Relaxed surfaces of Bi2Se3O10 (C2/c)

Miller indices refer to the conventional cell with roughly a = 15.9 Å, b = 7.4 Å, c = 8.0 Å, beta = 112.9°. A slab's termination, or an adsorbate's site, needn't be the most stable one. Unless it was free, the lattice is the bulk crystal's, which may come from another functional.

A (11-1) slab (8 Bi, 40 O and 12 Se atoms), relaxed in r2SCAN with the first 28 atoms held:
60
Lattice="8.8471 0 0 -2.754 9.2514 0 0 0 25.3557" pbc="T T F"
Bi 5.906 3.171 10.609
Se 2.171 2.319 10.701
O 4.454 5.26 10.698
O 1.549 0.812 10.938
O -1.402 4.752 11.096
Se 7.357 0.073 11.199
O 3.746 2.148 11.16
O -1.045 7.291 11.363
O 7.33 1.717 11.626
O 1.379 3.473 11.575
Bi 0.73 8.579 11.67
O 1.666 6.514 11.859
Se 7.008 6.042 12.206
O 4.149 8.501 12.619
O 5.563 3.677 12.736
Se 2.704 6.137 13.15
O -0.801 5.664 13.497
O 5.136 1.21 13.729
Bi 0.135 3.599 13.686
O -0.515 8.706 13.78
O 1.909 4.888 13.992
O -0.127 0.779 14.195
Se 5.108 2.854 14.156
O 2.267 7.426 14.26
O 2.07 2.115 14.418
Se 1.448 0.608 14.654
O 5.258 6.918 14.658
Bi 3.806 9.007 14.747
O 0.772 8.379 6.946
Se 7.299 2.198 7.594
O 7.878 0.651 7.933
O 5.702 1.858 8.131
O -0.378 6.276 8.137
Se -0.304 7.996 8.13
O 5.023 4.674 8.191
Bi 3.011 8.75 8.251
O 2.582 5.859 8.76
O 7.864 3.197 8.913
O 4.728 7.295 8.938
Se 4.215 5.716 9.12
O 2.022 2.89 9.165
Bi 0.533 4.861 9.528
O 0.86 8.279 9.47
O 5.807 0.008 10.391
O 6.659 2.919 14.965
Bi 0.332 7.317 15.828
O 0.005 3.9 15.886
O 1.597 0.037 16.191
Se 5.497 6.463 16.236
O 4.983 4.884 16.418
O 1.847 8.981 16.442
O -1.717 6.319 16.596
Bi 6.701 3.429 17.105
O 6.764 1.069 17.224
Se 1.169 4.182 17.226
O 1.243 5.903 17.219
O 4.689 7.505 17.164
O 4.588 2.276 17.422
Se 5.167 0.729 17.762
O 0.093 3.8 18.409

A (111) slab (12 Bi, 60 O and 18 Se atoms), relaxed in r2SCAN with the first 46 atoms held:
90
Lattice="8.8471 0 0 -0.3815 11.0711 0 0 0 30.3858" pbc="T T F"
O 5.51 6.02 11.831
O 2.965 2.704 11.865
O 2.633 8.461 12.066
Se 3.115 1.107 12.243
O 4.69 0.633 12.366
O 8.22 5.447 12.553
O 8.274 0.126 12.748
Se 0.411 4.124 12.797
Se 4.716 5.054 12.988
O 5.699 9.053 13.037
O 5.753 3.731 13.231
O 0.436 8.545 13.418
Se 2.011 8.071 13.541
O 2.493 0.718 13.718
O 2.161 6.474 13.919
O 8.464 3.159 13.953
Se 8.302 0.382 14.427
O 5.153 6.026 14.384
Bi 7.123 7.892 14.379
O 6.743 1.166 14.626
O 2.803 8.822 14.778
O 7.466 9.957 15.1
Bi 4.047 10.909 15.12
Bi 6.69 3.332 15.266
O 3.271 4.284 15.285
O 7.934 5.418 15.608
O 4.375 2.004 15.76
Se 2.816 2.788 15.959
Bi 3.614 6.349 16.007
O 5.584 8.215 16.002
O 2.654 0.011 16.433
O 8.575 7.767 16.466
O 8.624 2.452 16.667
Se -0.122 6.17 16.844
O 1.453 5.696 16.967
O 4.983 10.509 17.155
O 5.037 5.188 17.349
Se 6.021 9.187 17.398
O 2.844 3.044 17.638
Se 1.478 10.116 17.589
O 2.516 8.794 17.833
O 6.428 2.537 18.02
Se 8.003 2.062 18.143
O 8.103 5.78 18.32
O 8.153 0.466 18.521
O 5.227 8.221 18.554
O 6.056 3.036 7.501
O 1.179 1.369 7.878
Se 8.682 0.423 8.248
O 8.011 6.593 8.326
Se 0.795 6.435 8.533
O 3.677 3.363 8.783
O 0.116 10.02 8.787
Se 5.25 2.851 8.868
O 0.819 4.877 9.327
O 5.298 1.308 9.503
Bi 1.604 2.734 9.716
O 8.385 1.256 9.761
O 1.064 7.384 9.975
O 5.99 3.687 10.149
Bi 7.282 5.567 10.548
O 6.342 10.284 10.7
Bi 0.417 9.258 10.846
O 2.306 0.37 10.994
O 7.276 7.971 11.166
Bi 6.769 1.329 11.346
O -0.053 3.257 11.385
Se 5.749 8.828 11.351
Bi 4.349 1.841 19.04
Se 4.988 5.413 19.035
O 1.943 10.983 19
O 3.461 6.27 19.22
O -0.036 2.8 19.392
Bi 1.472 4.983 19.54
O 4.394 3.957 19.686
Bi 3.454 8.674 19.838
O 4.746 10.554 20.237
O 0.826 6.857 20.411
O 2.733 1.914 20.625
Bi 0.667 0.436 20.669
O 5.819 1.861 20.882
O 1.07 9.364 21.058
Se 5.868 0.319 21.518
O 1.773 4.221 21.599
O 7.06 10.878 21.603
Se 1.094 7.805 21.853
Se 2.436 2.747 22.138
O 2.726 7.648 22.06
O 1.092 1.801 22.508
O 5.062 0.134 22.885

A (10-1) slab (12 Bi, 60 O and 18 Se atoms), relaxed in r2SCAN:
90
Lattice="7.5684 0 0 0 14.8383 0 0 0 26.9718" pbc="T T F"
O 2.512 2.327 7.57
O 1.272 9.746 7.57
Bi 2.937 4.6 7.716
Bi 0.847 12.019 7.716
O 5.126 6.833 7.826
O 6.227 14.252 7.826
O 0.978 4.726 8.459
O 2.806 12.145 8.459
Se 3.607 1.759 8.726
Se 0.177 9.178 8.726
O 4.173 3.391 9.079
O 7.179 10.81 9.079
Se 4.51 7.064 9.306
Se 6.843 14.483 9.306
O 3.185 6 9.407
O 0.599 13.419 9.407
O 7.377 1.152 9.617
O 3.976 8.571 9.617
O 2.732 1.342 10.105
Se 0.607 5.021 10.143
O 1.052 8.761 10.105
Se 3.177 12.441 10.143
O 6.883 3.921 10.231
O 4.469 11.34 10.231
O 5.516 6.561 10.525
O 5.837 13.98 10.525
O 1.797 4.064 10.895
O 1.987 11.483 10.895
Bi 5.025 4.317 11.414
Bi 6.328 11.736 11.414
Bi 1.157 2.024 11.557
Bi 2.627 9.443 11.557
O 5.573 2.216 12.1
O 5.78 9.635 12.1
O 1.966 7.035 12.155
O 1.818 14.454 12.155
Se 4.346 1.143 12.606
Se 7.007 8.562 12.606
O 6.646 5.031 12.724
O 4.707 12.45 12.724
O 3.05 2.297 12.793
O 0.734 9.716 12.793
O 3.797 5.322 13.286
O 7.555 12.741 13.286
Se 2.861 6.666 13.486
Se 0.923 14.085 13.486
O 7.555 0.591 13.686
O 3.797 8.01 13.686
O 4.707 0.882 14.248
O 0.734 3.616 14.179
O 6.646 8.301 14.248
O 3.05 11.035 14.179
Se 7.007 4.77 14.366
Se 4.346 12.189 14.366
O 1.966 6.297 14.817
O 1.818 13.716 14.817
O 5.78 3.697 14.872
O 5.573 11.116 14.872
Bi 2.627 3.889 15.415
Bi 1.157 11.308 15.415
Bi 6.328 1.596 15.558
Bi 5.025 9.015 15.558
O 1.987 1.849 16.077
O 1.797 9.268 16.077
O 5.516 6.771 16.447
O 5.837 14.19 16.447
O 4.469 1.992 16.741
O 6.883 9.411 16.741
Se 3.177 0.891 16.829
Se 0.607 8.31 16.829
O 1.052 4.57 16.867
O 2.732 11.99 16.867
O 3.976 4.76 17.355
O 7.377 12.18 17.355
O 3.185 7.332 17.564
O 0.599 14.751 17.564
Se 4.51 6.268 17.666
Se 6.843 13.687 17.666
O 7.179 2.522 17.892
O 4.173 9.941 17.892
Se 0.177 4.154 18.246
Se 3.607 11.573 18.246
O 2.806 1.186 18.513
O 0.978 8.606 18.513
O 5.126 6.499 19.146
O 6.227 13.918 19.146
Bi 0.847 1.313 19.256
Bi 2.937 8.732 19.256
O 1.272 3.586 19.401
O 2.512 11.005 19.401

A (110) slab (8 Bi, 40 O and 12 Se atoms), relaxed in r2SCAN with the first 20 atoms held:
60
Lattice="8.0891 0 0 -3.1234 8.2774 0 0 0 27.8673" pbc="T T F"
O 2.054 0.747 11.876
O 1.595 3.771 11.972
O -0.417 1.826 12.219
O 4.292 4.284 12.236
Se 6.016 1.688 12.594
Bi 5.059 6.642 12.814
O 6.098 0.052 13.228
Se 1.972 1.183 13.575
O 0.625 6.385 13.681
O 3.627 0.959 13.906
O -1.785 5.216 13.961
O -1.906 8.067 14.186
Se -0.13 4.991 14.292
O 3.833 6.123 14.639
Bi 1.749 7.81 15.054
Se 3.915 4.487 15.273
O 5.64 1.89 15.631
O 2.259 4.348 15.648
O 0.247 2.403 15.895
O -0.211 5.427 15.992
O 3.823 2.125 7.122
Se 2.897 0.753 7.555
O 1.347 1.249 7.763
O 6.738 1.41 8.375
Se 3.962 8.021 8.568
Bi 4.989 2.661 8.966
O 5.492 5.392 8.97
O 2.435 7.425 8.988
O 0.044 6.184 9.064
O 3.401 0.922 9.295
O 3.045 3.799 9.834
Se -1.188 5.336 9.786
O -0.829 3.724 9.897
O 4.826 8.146 10.061
Bi 0.819 1.878 10.341
Bi 1.042 7.585 10.694
O 5.299 1.37 11.061
Se 2.921 4.471 11.338
O -1.219 5.996 11.302
O 2.779 6.113 11.313
Se 7.01 1.704 16.53
O 7.152 0.062 16.554
O 3.062 0.179 16.566
O 4.632 4.805 16.806
Bi -2.324 6.867 17.174
Bi 1.024 4.296 17.526
O 1.982 6.306 17.806
O 6.887 2.376 18.034
O 2.671 2.45 17.971
Se 3.03 0.839 18.081
O -1.558 5.253 18.573
O -1.325 8.268 18.803
O 4.439 0.783 18.898
Bi 4.942 3.513 18.901
O 4.373 7.027 18.879
Se 2.846 6.431 19.299
O 3.193 4.765 19.492
O 0.496 4.926 20.105
Se -1.055 5.421 20.312
O 6.108 4.05 20.745

A (22-1) slab (16 Bi, 80 O and 24 Se atoms), relaxed in r2SCAN:
120
Lattice="8.8471 0 0 0.1018 15.4574 0 0 0 28.2558" pbc="T T F"
O 5.348 0.122 7.482
O 7.953 9.655 7.92
O 3.391 13.774 8.07
O 3.795 7.867 8.205
Se 4.162 0.953 8.34
O 4.646 2.607 8.339
O 2.421 11.305 8.364
O 8.432 5.133 8.733
O 5.487 10.595 8.654
O 7.313 1.958 8.858
O 6.239 6.838 8.912
Se 2.423 12.866 9.05
Se 7.115 10.425 9.076
Bi 5.756 13.929 9.111
Se 1.17 4.705 9.179
O 4.155 5.304 9.221
Se 4.623 6.88 9.223
Bi 6.169 3.779 9.278
O 7.626 11.931 9.449
Bi 8.452 7.504 9.644
Se 8.379 0.946 9.69
Bi 3.601 9.958 9.672
O 7.705 14.905 9.701
O 4.647 0.274 9.893
O 0.91 3.304 10.14
O 1.403 6.017 10.264
O 3.725 12.48 10.251
O 7.191 9.421 10.412
O 4.375 7.579 10.721
O 1.307 8.779 10.677
O 5.227 3.013 11.147
O 8.027 1.446 11.332
O 2.085 1.081 11.397
O 5.922 13.577 11.538
O 2.014 11.029 11.607
O 7.876 7.183 11.717
O 7.865 4.532 11.828
O 4.636 10.349 11.843
O 2.814 4.055 12.011
Se 0.993 9.73 12.08
O 1.728 13.915 12.147
Se 7.459 13.161 12.225
Bi 0.596 2.926 12.265
Se 4.381 3.761 12.389
Bi 2.888 6.856 12.516
Bi 3.635 12.391 12.492
Se 2.312 15.406 12.573
O 4.996 5.251 12.697
Bi 5.98 0.656 12.805
Se 7.825 5.901 12.837
Se 5.57 9.437 12.968
O 3.869 15.04 12.981
O 1.931 8.822 13.179
O 4.629 8.077 13.331
O 6.976 11.892 13.252
O 7.57 14.504 13.294
O 0.639 5.884 13.443
O 4.544 2.672 13.602
O 1.426 0.611 13.864
O 7.477 1.974 13.875
O 5.09 10.334 14.381
O 2.295 11.696 14.392
O 8.023 9.635 14.654
O 3.081 6.424 14.813
O 7.938 4.231 14.925
O 5.591 0.416 15.004
O 5.099 13.261 14.961
O 1.79 3.485 15.077
Se 6.997 2.87 15.287
O 8.8 12.725 15.275
Se 4.743 6.407 15.419
Bi 6.587 11.652 15.45
O 7.572 7.056 15.559
Bi 0.832 5.451 15.74
Se 1.51 12.359 15.683
Bi 0.187 15.374 15.764
Se 8.186 8.546 15.866
Bi 3.124 9.381 15.99
Se 5.21 14.604 16.031
O 2.094 13.85 16.109
Se 2.728 2.578 16.176
O 0.906 8.253 16.245
O 7.931 1.958 16.413
O 4.702 7.776 16.428
O 4.691 5.124 16.539
O 1.707 1.278 16.649
O 6.747 14.188 16.717
O 4.541 10.862 16.923
O 1.635 11.227 16.859
O 7.341 9.295 17.109
O 8.192 4.729 17.535
O 2.413 3.529 17.579
O 5.377 2.886 17.844
O 2.318 6.291 17.992
O 8.944 15.285 18.005
O 2.81 9.004 18.116
O 7.92 12.034 18.363
Bi 0.119 2.35 18.584
Bi 4.115 4.804 18.612
Se 4.189 11.361 18.566
O 4.964 12.86 18.555
O 4.941 0.377 18.807
Se 7.945 5.427 19.032
O 8.413 7.004 19.035
Bi 6.399 8.528 18.978
Se 2.55 7.602 19.077
Bi 6.914 13.836 19.145
Se 5.452 1.882 19.18
Se 1.399 14.899 19.206
O 6.328 5.469 19.344
O 5.255 10.35 19.398
O 4.135 7.175 19.523
O 7.081 1.713 19.602
O 1.3 1.003 19.892
O 7.922 9.701 19.916
Se 8.406 11.355 19.916
O 8.772 4.441 20.051
O 0.431 13.991 20.186
O 4.615 2.653 20.336
O 7.219 12.185 20.774
